Relaxed crystal structures

Ag2CdGeTeSe3 (Cm), relaxed in r2SCAN+rVV10:
{"group": "Cm", "cell": {"a": 8.529, "b": 8.358, "c": 7.38, "beta": 124.12}, "sites": [["Ag", "4b", 0, 0.2287, 0], ["Cd", "2a", 0.4705, 0, 0.4801], ["Ge", "2a", 0.9653, 0, 0.4816], ["Te", "2a", 0.3313, 0, 0.7476], ["Se", "2a", 0.8499, 0, 0.7087], ["Se", "4b", 0.3644, 0.2721, 0.2451]]}

CsAgCdS2 (Cccm), relaxed in r2SCAN+rVV10:
{"group": "Cccm", "cell": {"a": 6.231, "b": 14.129, "c": 6.302}, "sites": [["Cs", "4f", 0.25, 0.75, 0], ["Ag", "4d", 0, 0.5, 0], ["Cd", "4a", 0, 0, 0.25], ["S", "8l", 0.2144, 0.1101, 0]]}

CsAg2CdAlS4 (P2/c), relaxed in r2SCAN+rVV10:
{"group": "P2/c", "cell": {"a": 7.829, "b": 6.199, "c": 12.409, "beta": 117.91}, "sites": [["Cs", "2f", 0.5, 0.0363, 0.25], ["Ag", "2a", 0, 0, 0], ["Ag", "2c", 0, 0.5, 0], ["Cd", "2e", 0, 0.2522, 0.25], ["Al", "2e", 0, 0.7454, 0.25], ["S", "4g", 0.2008, 0.9626, 0.4059], ["S", "4g", 0.2048, 0.5359, 0.2126]]}

LiAgCdAl2S5 (C222), relaxed in r2SCAN+rVV10:
{"group": "C222", "cell": {"a": 5.665, "b": 26.902, "c": 5.56}, "sites": [["Li", "2a", 0, 0, 0], ["Li", "2c", 0.5, 0, 0.5], ["Cd", "4h", 0, 0.0988, 0.5], ["Al", "4g", 0, 0.5983, 0], ["Ag", "4g", 0, 0.2024, 0], ["Al", "4h", 0, 0.7004, 0.5], ["S", "8l", 0.2641, 0.052, 0.2256], ["S", "8l", 0.2908, 0.1525, 0.7567], ["S", "4k", 0.25, 0.25, 0.2958]]}

AgCdZnAlS4 (I-4), relaxed in r2SCAN+rVV10:
{"group": "I-4", "cell": {"a": 5.639, "c": 10.789}, "sites": [["Ag", "2a", 0, 0, 0], ["Zn", "2b", 0, 0, 0.5], ["Cd", "2c", 0, 0.5, 0.25], ["Al", "2d", 0, 0.5, 0.75], ["S", "8g", 0.2873, 0.2442, 0.1269]]}

LiAgCdSiS4 (I-4), relaxed in r2SCAN+rVV10:
{"group": "I-4", "cell": {"a": 5.663, "c": 10.491}, "sites": [["Ag", "2a", 0, 0, 0], ["Si", "2b", 0, 0, 0.5], ["Cd", "2c", 0, 0.5, 0.25], ["Li", "2d", 0, 0.5, 0.75], ["S", "8g", 0.2939, 0.2716, 0.117]]}

LiAgCdSiS4 (I-4), relaxed in r2SCAN+rVV10:
{"group": "I-4", "cell": {"a": 5.647, "c": 10.755}, "sites": [["Li", "2a", 0, 0, 0], ["Si", "2b", 0, 0, 0.5], ["Cd", "2c", 0, 0.5, 0.25], ["Ag", "2d", 0, 0.5, 0.75], ["S", "8g", 0.2763, 0.2756, 0.108]]}

AgCdBeAlS4 (I-4), relaxed in r2SCAN+rVV10:
{"group": "I-4", "cell": {"a": 5.583, "c": 10.179}, "sites": [["Ag", "2a", 0, 0, 0], ["Be", "2b", 0, 0, 0.5], ["Cd", "2c", 0, 0.5, 0.25], ["Al", "2d", 0, 0.5, 0.75], ["S", "8g", 0.3039, 0.2607, 0.1192]]}

AgCdBeBS4 (I-4), relaxed in r2SCAN+rVV10:
{"group": "I-4", "cell": {"a": 5.485, "c": 9.24}, "sites": [["Ag", "2a", 0, 0, 0], ["B", "2b", 0, 0, 0.5], ["Cd", "2c", 0, 0.5, 0.25], ["Be", "2d", 0, 0.5, 0.75], ["S", "8g", 0.3283, 0.2652, 0.119]]}

AgCdBeAlS4 (Pc), relaxed in r2SCAN+rVV10:
{"group": "Pn", "cell": {"a": 7.813, "b": 6.471, "c": 6.304, "beta": 89.97}, "sites": [["Ag", "2a", 0.375, 0.6656, 0.5], ["Cd", "2a", 0.1234, 0.1683, 0.4976], ["Be", "2a", 0.3743, 0.3184, -0.0063], ["Al", "2a", 0.1255, 0.8206, -0.0045], ["S", "2a", 0.0954, 0.8041, 0.3519], ["S", "2a", 0.3941, 0.3056, 0.3291], ["S", "2a", 0.154, 0.1551, 0.8977], ["S", "2a", 0.3557, 0.6319, 0.8981]]}

AgCdBeAlS4 (I-4), relaxed in r2SCAN+rVV10:
{"group": "I-4", "cell": {"a": 5.559, "c": 10.287}, "sites": [["Ag", "2a", 0, 0, 0], ["Al", "2b", 0, 0, 0.5], ["Cd", "2c", 0, 0.5, 0.25], ["Be", "2d", 0, 0.5, 0.75], ["S", "8g", 0.3035, 0.2391, 0.1296]]}
